Relaxed surfaces of La5AsS4 (I4/mmm)

Miller indices refer to the conventional cell with roughly a = 4.1 Å, c = 29.1 Å. A slab's termination, or an adsorbate's site, needn't be the most stable one. Unless it was free, the lattice is the bulk crystal's, which may come from another functional.

A (110) slab (4 As, 20 La and 16 S atoms), relaxed in PBEsol:
40
Lattice="5.871 0 0 -2.9355 14.6734 0 0 0 24.4465" pbc="T T F"
As 2.935 0 7.599
La 0 0 7.825
S 0 2.977 7.796
S 2.935 5.892 7.772
S 0 8.781 7.772
S 2.935 11.696 7.796
La 2.935 2.977 7.97
La 0 5.894 8.02
La 2.935 8.78 8.02
La 0 11.696 7.97
As 0 0 10.711
La 2.935 0 10.737
S 2.935 2.948 10.762
La 0 2.979 10.784
S 0 5.888 10.796
La 2.935 5.883 10.765
La 0 8.79 10.765
S 2.935 8.785 10.796
S 0 11.726 10.762
La 2.935 11.694 10.784
La 0 0 13.71
As 2.935 0 13.736
S 0 2.948 13.685
La 2.935 2.979 13.663
La 0 5.883 13.682
S 2.935 5.888 13.65
S 0 8.785 13.65
La 2.935 8.79 13.682
La 0 11.694 13.663
S 2.935 11.726 13.685
La 2.935 5.894 16.427
La 0 8.78 16.427
La 0 2.977 16.476
La 2.935 11.696 16.476
La 2.935 0 16.622
S 2.935 2.977 16.651
S 0 5.892 16.675
S 2.935 8.781 16.675
S 0 11.696 16.651
As 0 0 16.847

A (001) slab (1 As, 5 La and 4 S atoms), relaxed in PBEsol with the first 2 atoms held:
10
Lattice="4.1514 0 0 0 4.1514 0 0 0 27.4173" pbc="T T F"
S 0 0 13.646
La 2.076 2.076 13.616
S 0 0 7.719
La 2.076 2.076 7.97
La 0 0 10.704
S 2.076 2.076 10.74
La 0 0 16.609
As 2.076 2.076 16.588
La 2.076 2.076 19.462
S 0 0 19.645

A (001) slab (1 As, 5 La and 4 S atoms), relaxed in PBEsol:
10
Lattice="4.1514 0 0 0 4.1514 0 0 0 27.4218" pbc="T T F"
S 2.076 2.076 7.718
La 0 0 7.974
La 2.076 2.076 10.708
S 0 0 10.777
La 0 0 13.711
As 2.076 2.076 13.711
S 0 0 16.645
La 2.076 2.076 16.714
La 0 0 19.448
S 2.076 2.076 19.703

A (112) slab (4 As, 20 La and 16 S atoms), relaxed in PBEsol with the first 16 atoms held:
40
Lattice="5.871 0 0 0 14.9641 0 0 0 26.5857" pbc="T T F"
S 0 7.46 11.266
La 2.935 7.464 11.267
La 0 10.304 11.835
S 2.935 10.333 11.841
As 0 13.237 12.422
La 2.935 13.237 12.422
La 0 1.205 13.009
S 2.935 1.176 13.003
S 0 4.049 13.578
La 2.935 4.045 13.577
La 0 6.888 14.146
S 2.935 6.884 14.145
La 2.935 9.728 14.714
S 0 9.757 14.72
La 0 12.661 15.301
As 2.935 12.661 15.301
S 0 5.296 7.845
La 2.935 5.41 8.066
S 2.935 8.123 8.359
La 0 8.065 8.574
S 0 10.948 8.925
La 2.935 10.896 9.107
As 2.935 13.859 9.336
La 0 13.81 9.578
S 0 1.726 10.108
La 2.935 1.707 10.268
La 0 4.59 10.695
S 2.935 4.589 10.71
S 0 0.617 15.901
La 2.935 0.647 15.9
La 0 3.541 16.297
S 2.935 3.509 16.493
La 2.935 6.344 16.86
S 0 6.295 17.084
La 0 9.162 17.442
S 2.935 9.126 17.63
La 2.935 12.027 18.122
As 0 11.994 18.372
La 0 14.81 18.584
S 2.935 14.874 18.736

A (112) slab (4 As, 20 La and 16 S atoms), relaxed in PBEsol:
40
Lattice="5.871 0 0 0 14.9641 0 0 0 26.5866" pbc="T T F"
S 2.935 8.146 7.808
La 0 8.263 8.043
S 0 10.984 8.376
La 2.935 10.93 8.56
As 2.935 13.905 8.768
La 0 13.842 8.987
S 0 1.773 9.542
La 2.935 1.737 9.725
S 2.935 4.582 10.14
La 0 4.548 10.332
S 0 7.429 10.676
La 2.935 7.438 10.656
La 0 10.299 11.285
S 2.935 10.34 11.281
La 2.935 13.24 11.849
As 0 13.254 11.814
La 0 1.194 12.477
S 2.935 1.16 12.453
La 2.935 4.027 13.072
S 0 4.052 13.071
La 0 6.906 13.515
S 2.935 6.881 13.516
La 2.935 9.739 14.109
S 0 9.773 14.133
La 0 12.657 14.738
As 2.935 12.644 14.773
S 0 0.593 15.305
La 2.935 0.635 15.301
La 0 3.495 15.931
S 2.935 3.504 15.911
La 2.935 6.385 16.255
S 0 6.352 16.447
La 0 9.197 16.862
S 2.935 9.16 17.045
La 2.935 12.055 17.6
As 0 11.992 17.818
La 0 0.003 18.027
S 2.935 14.913 18.21
La 2.935 2.671 18.544
S 0 2.788 18.779

A (114) slab (4 As, 20 La and 16 S atoms), relaxed in PBEsol:
40
Lattice="5.871 0 0 2.9355 15.8043 0 0 0 26.0384" pbc="T T F"
S 2.935 10.976 7.839
La 5.871 11.01 7.998
S 5.871 4.439 8.401
La 2.935 4.495 8.655
As 5.871 13.734 8.734
La 2.935 13.667 8.979
S 2.935 7.072 9.477
La 5.871 7.001 9.668
S 5.871 0.552 10.065
La 2.935 0.495 10.227
La 2.935 9.769 10.509
S 5.871 9.812 10.502
S 2.935 3.254 11.113
La 5.871 3.256 11.084
As 2.935 12.546 11.62
La 5.871 12.524 11.645
La 2.935 5.957 12.227
S 5.871 5.965 12.247
La 2.935 15.265 12.835
S 5.871 15.263 12.804
S 2.935 8.712 13.234
La 5.871 8.71 13.204
La 2.935 2.213 13.811
S 5.871 2.206 13.791
As 5.871 11.429 14.419
La 2.935 11.451 14.393
S 2.935 4.917 14.926
La 5.871 4.915 14.954
S 2.935 14.163 15.536
La 5.871 14.206 15.529
La 2.935 7.676 15.811
S 5.871 7.619 15.974
La 5.871 1.17 16.371
S 2.935 1.099 16.561
La 5.871 10.309 17.059
As 2.935 10.241 17.304
La 2.935 3.676 17.384
S 5.871 3.732 17.637
La 2.935 12.966 18.04
S 5.871 12.999 18.2
